Relaxed structures: P-3m1 MgCl2(0001) on Fm-3m KCl(100)

5 cells of MgCl2(0001) on 3 of KCl(100), with [1-100] along [001]; the film is strained by +3.6% and −0.3% in the plane and −0.9% along its normal. The learned potential PET-MAD placed the film on the substrate, for up to three pairs of terminations. DFT then relaxed up to 6 Å on each side of the interface, with the rest of the substrate held and the rest of the film rigid, and the same atoms of each slab alone.

The interface (58 Cl, 18 K and 20 Mg atoms), relaxed in r2SCAN+rVV10:
96
Lattice="4.4126 4.4126 0 -8.8252 4.4126 0 0 0 53.76" pbc="T T F"
Cl -0.002 0.002 7.452
K -2.207 2.208 7.477
K 2.205 2.208 7.477
Cl -4.415 4.414 7.452
Cl -0.002 4.414 7.452
K -2.207 6.621 7.477
Cl -2.204 2.209 10.57
Cl 2.209 2.209 10.57
K -8.818 4.418 10.57
K -4.405 4.418 10.57
K 0.007 4.418 10.57
Cl -2.204 6.622 10.57
Cl 0 0 13.694
K -2.206 2.206 13.694
K 2.206 2.206 13.694
Cl -4.413 4.413 13.694
Cl 0 4.413 13.694
K -2.206 6.619 13.694
K 0 0 16.814
Cl -2.206 2.206 16.814
Cl 2.206 2.206 16.814
K -4.413 4.413 16.814
K 0 4.413 16.814
Cl -2.206 6.619 16.814
K -2.201 2.212 19.937
K 2.205 2.204 19.939
Cl -4.408 4.418 19.94
Cl 0.007 4.418 19.939
Cl 4.411 4.41 19.936
K -2.201 6.623 19.938
Cl -2.185 2.223 23.039
K -4.401 4.422 23.047
K 0.014 4.425 23.046
K 4.41 4.409 23.038
Cl -6.63 6.605 23.044
Cl -2.194 6.633 23.04
Cl -0.094 2.401 26.257
Cl -6.258 4.162 26.255
Cl -2.749 5.015 26.277
Cl 0.764 5.91 26.282
Cl -5.366 7.709 26.256
Mg -1.565 0.922 27.612
Mg -4.22 3.563 27.639
Mg -0.689 4.441 27.642
Mg -6.858 6.218 27.587
Mg -3.326 7.097 27.605
Cl -2.16 2.961 28.98
Cl 1.383 3.849 28.964
Cl -8.325 4.748 28.955
Cl -4.811 5.633 28.962
Cl -1.29 6.505 28.978
Cl -0.139 2.345 32.048
Cl -6.316 4.11 32.048
Cl -2.786 4.993 32.048
Cl 0.744 5.875 32.048
Cl -5.434 7.64 32.048
Mg -1.613 0.871 33.394
Mg -4.26 3.519 33.394
Mg -0.73 4.401 33.394
Mg -6.908 6.166 33.394
Mg -3.378 7.049 33.394
Cl -2.205 2.927 34.737
Cl 1.325 3.809 34.737
Cl -8.382 4.692 34.737
Cl -4.852 5.574 34.737
Cl -1.322 6.457 34.737
Cl -0.139 2.345 37.84
Cl -6.316 4.11 37.84
Cl -2.786 4.993 37.84
Cl 0.744 5.875 37.84
Cl -5.434 7.64 37.84
Mg -1.613 0.871 39.186
Mg -4.26 3.519 39.186
Mg -0.73 4.401 39.186
Mg -6.908 6.166 39.186
Mg -3.378 7.049 39.186
Cl -2.205 2.927 40.529
Cl 1.325 3.809 40.529
Cl -8.382 4.692 40.529
Cl -4.852 5.574 40.529
Cl -1.322 6.457 40.529
Cl -0.177 2.31 43.615
Cl -6.355 4.075 43.615
Cl -2.825 4.958 43.615
Cl 0.705 5.84 43.615
Cl -5.472 7.605 43.615
Mg -1.652 0.837 44.958
Mg -4.3 3.484 44.958
Mg -0.77 4.367 44.958
Mg -6.947 6.132 44.958
Mg -3.417 7.014 44.958
Cl -2.241 2.893 46.314
Cl 1.289 3.776 46.314
Cl -8.419 4.659 46.314
Cl -4.889 5.541 46.314
Cl -1.359 6.423 46.314

The strained slab of P-3m1 MgCl2(0001) alone (40 Cl and 20 Mg atoms), relaxed in r2SCAN+rVV10:
60
Lattice="4.4126 4.4126 0 -8.8252 4.4126 0 0 0 33.6" pbc="T T F"
Cl -0.089 2.391 6.78
Cl -6.267 4.156 6.779
Cl -2.736 5.038 6.78
Cl 0.794 5.922 6.78
Cl -5.384 7.685 6.781
Mg -1.563 0.918 8.136
Mg -4.211 3.566 8.136
Mg -0.68 4.449 8.135
Mg -6.858 6.213 8.136
Mg -3.328 7.096 8.136
Cl -2.153 2.973 9.479
Cl 1.376 3.854 9.479
Cl -8.332 4.736 9.48
Cl -4.801 5.619 9.479
Cl -1.271 6.502 9.479
Cl -0.133 2.341 12.555
Cl -6.311 4.106 12.555
Cl -2.781 4.989 12.555
Cl 0.749 5.872 12.555
Cl -5.428 7.636 12.555
Mg -1.607 0.868 13.901
Mg -4.255 3.515 13.901
Mg -0.725 4.398 13.901
Mg -6.902 6.163 13.901
Mg -3.372 7.045 13.901
Cl -2.199 2.923 15.244
Cl 1.331 3.806 15.244
Cl -8.377 4.688 15.244
Cl -4.847 5.571 15.244
Cl -1.317 6.453 15.244
Cl -0.133 2.341 18.347
Cl -6.311 4.106 18.347
Cl -2.781 4.989 18.347
Cl 0.749 5.872 18.347
Cl -5.428 7.636 18.347
Mg -1.607 0.868 19.693
Mg -4.255 3.515 19.693
Mg -0.725 4.398 19.693
Mg -6.902 6.163 19.693
Mg -3.372 7.045 19.693
Cl -2.199 2.923 21.036
Cl 1.331 3.806 21.036
Cl -8.377 4.688 21.036
Cl -4.847 5.571 21.036
Cl -1.317 6.453 21.036
Cl -0.172 2.306 24.122
Cl -6.349 4.072 24.122
Cl -2.819 4.954 24.122
Cl 0.711 5.837 24.122
Cl -5.467 7.601 24.122
Mg -1.647 0.833 25.465
Mg -4.294 3.481 25.465
Mg -0.764 4.363 25.465
Mg -6.942 6.128 25.465
Mg -3.412 7.011 25.465
Cl -2.236 2.89 26.821
Cl 1.294 3.772 26.821
Cl -8.413 4.655 26.821
Cl -4.883 5.537 26.821
Cl -1.353 6.42 26.821
